Relaxed crystal structures

CaBi3O7 (Pnma), relaxed in r2SCAN:
{"group": "Pnma", "cell": {"a": 10.975, "b": 10.996, "c": 5.638}, "sites": [["Ca", "4c", 0.1526, 0.25, 0.2], ["Bi", "4c", 0.36, 0.25, 0.7037], ["Bi", "8d", 0.1288, 0.0125, 0.6631], ["O", "4c", 0.0429, 0.25, 0.8201], ["O", "8d", 0.0431, 0.0832, 0.3418], ["O", "8d", 0.2107, 0.6244, 0.9642], ["O", "8d", 0.2138, 0.6281, 0.4552]]}

CaSb3O7 (Pnma), relaxed in r2SCAN:
{"group": "Pnma", "cell": {"a": 10.868, "b": 10.712, "c": 5.561}, "sites": [["Ca", "4c", 0.1482, 0.25, 0.1918], ["Sb", "4c", 0.3498, 0.25, 0.703], ["Sb", "8d", 0.1255, 0.0095, 0.6413], ["O", "4c", 0.0213, 0.25, 0.8383], ["O", "8d", 0.041, 0.0817, 0.3522], ["O", "8d", 0.2221, 0.6258, 0.9838], ["O", "8d", 0.2019, 0.6317, 0.4631]]}

SrSb3O7 (Pnma), relaxed in r2SCAN:
{"group": "Pnma", "cell": {"a": 11.144, "b": 10.88, "c": 5.796}, "sites": [["Sr", "4c", 0.1426, 0.25, 0.182], ["Sb", "4c", 0.3445, 0.25, 0.7021], ["Sb", "8d", 0.1266, 0.0084, 0.6233], ["O", "4c", 0.0112, 0.25, 0.8323], ["O", "8d", 0.0384, 0.0776, 0.3558], ["O", "8d", 0.2268, 0.6267, 0.9931], ["O", "8d", 0.1997, 0.6312, 0.4544]]}

Bi3MgO7 (Pnma), relaxed in r2SCAN:
{"group": "Pnma", "cell": {"a": 10.195, "b": 10.603, "c": 5.412}, "sites": [["Mg", "4c", 0.1346, 0.25, 0.244], ["Bi", "4c", 0.3899, 0.25, 0.8574], ["Bi", "8d", 0.1307, 0.0273, 0.768], ["O", "4c", 0.0514, 0.25, 0.8888], ["O", "8d", 0.0249, 0.1233, 0.4384], ["O", "8d", 0.1964, 0.6159, 1.1068], ["O", "8d", 0.2375, 0.6259, 0.5836]]}

SrBi3O7 (Pnma), relaxed in r2SCAN:
{"group": "Pnma", "cell": {"a": 11.144, "b": 11.239, "c": 5.756}, "sites": [["Sr", "4c", 0.1458, 0.25, 0.1924], ["Bi", "4c", 0.3576, 0.25, 0.6945], ["Bi", "8d", 0.1313, 0.0087, 0.6472], ["O", "4c", 0.0374, 0.25, 0.8011], ["O", "8d", 0.0413, 0.0744, 0.3379], ["O", "8d", 0.2076, 0.6238, 0.9576], ["O", "8d", 0.2119, 0.6283, 0.4414]]}

CaSb3O7 (P21/c), no spin, relaxed in r2SCAN:
{"group": "P2_1/c", "cell": {"a": 11.118, "b": 5.448, "c": 10.722, "beta": 90.97}, "sites": [["Ca", "4e", 0.2563, 0.1994, 0.1557], ["Sb", "4e", 0.2737, 0.702, 0.3647], ["Sb", "4e", -0.0283, 0.6656, 0.1183], ["Sb", "4e", 0.4859, 0.6553, 0.1216], ["O", "4e", 0.3104, 0.8154, 0.0399], ["O", "4e", 0.0846, 0.3556, 0.0552], ["O", "4e", 0.4265, 0.3404, 0.0433], ["O", "4e", 0.601, 1.001, 0.223], ["O", "4e", 0.8254, 0.9193, 0.1631], ["O", "4e", 0.6264, 0.4755, 0.1989], ["O", "4e", 0.8552, 0.4258, 0.1904]]}

CaSb3O7 (Pc), no spin, relaxed in r2SCAN:
{"group": "Pc", "cell": {"a": 10.746, "b": 5.424, "c": 11.19, "beta": 90.58}, "sites": [["Ca", "2a", 0.2563, 0.961, 0.1557], ["Ca", "2a", 0.7461, 0.5823, 0.8472], ["Sb", "2a", 0.2682, 0.4622, 0.3609], ["Sb", "2a", 0.7208, 0.061, 0.6331], ["Sb", "2a", 0.9692, 0.4161, 0.1207], ["Sb", "2a", 0.0167, 0.0874, 0.892], ["Sb", "2a", 0.4854, 0.417, 0.1047], ["Sb", "2a", 0.508, 0.0848, 0.8826], ["O", "2a", 0.3342, 0.592, 0.0236], ["O", "2a", 0.0868, 0.1273, 0.0553], ["O", "2a", 0.4213, 0.1008, 0.0392], ["O", "2a", 0.5648, 0.7162, 0.1679], ["O", "2a", 0.8166, 0.6767, 0.198], ["O", "2a", 0.6199, 0.2198, 0.1874], ["O", "2a", 0.8556, 0.1681, 0.1894], ["O", "2a", 0.7225, 0.9283, 0.9665], ["O", "2a", 0.908, 0.4056, 0.9559], ["O", "2a", 0.5733, 0.4114, 0.9468], ["O", "2a", 0.3693, 0.6887, 0.7344], ["O", "2a", 0.1742, 0.8349, 0.8517], ["O", "2a", 0.3581, 0.2418, 0.8131], ["O", "2a", 0.1272, 0.332, 0.812]]}
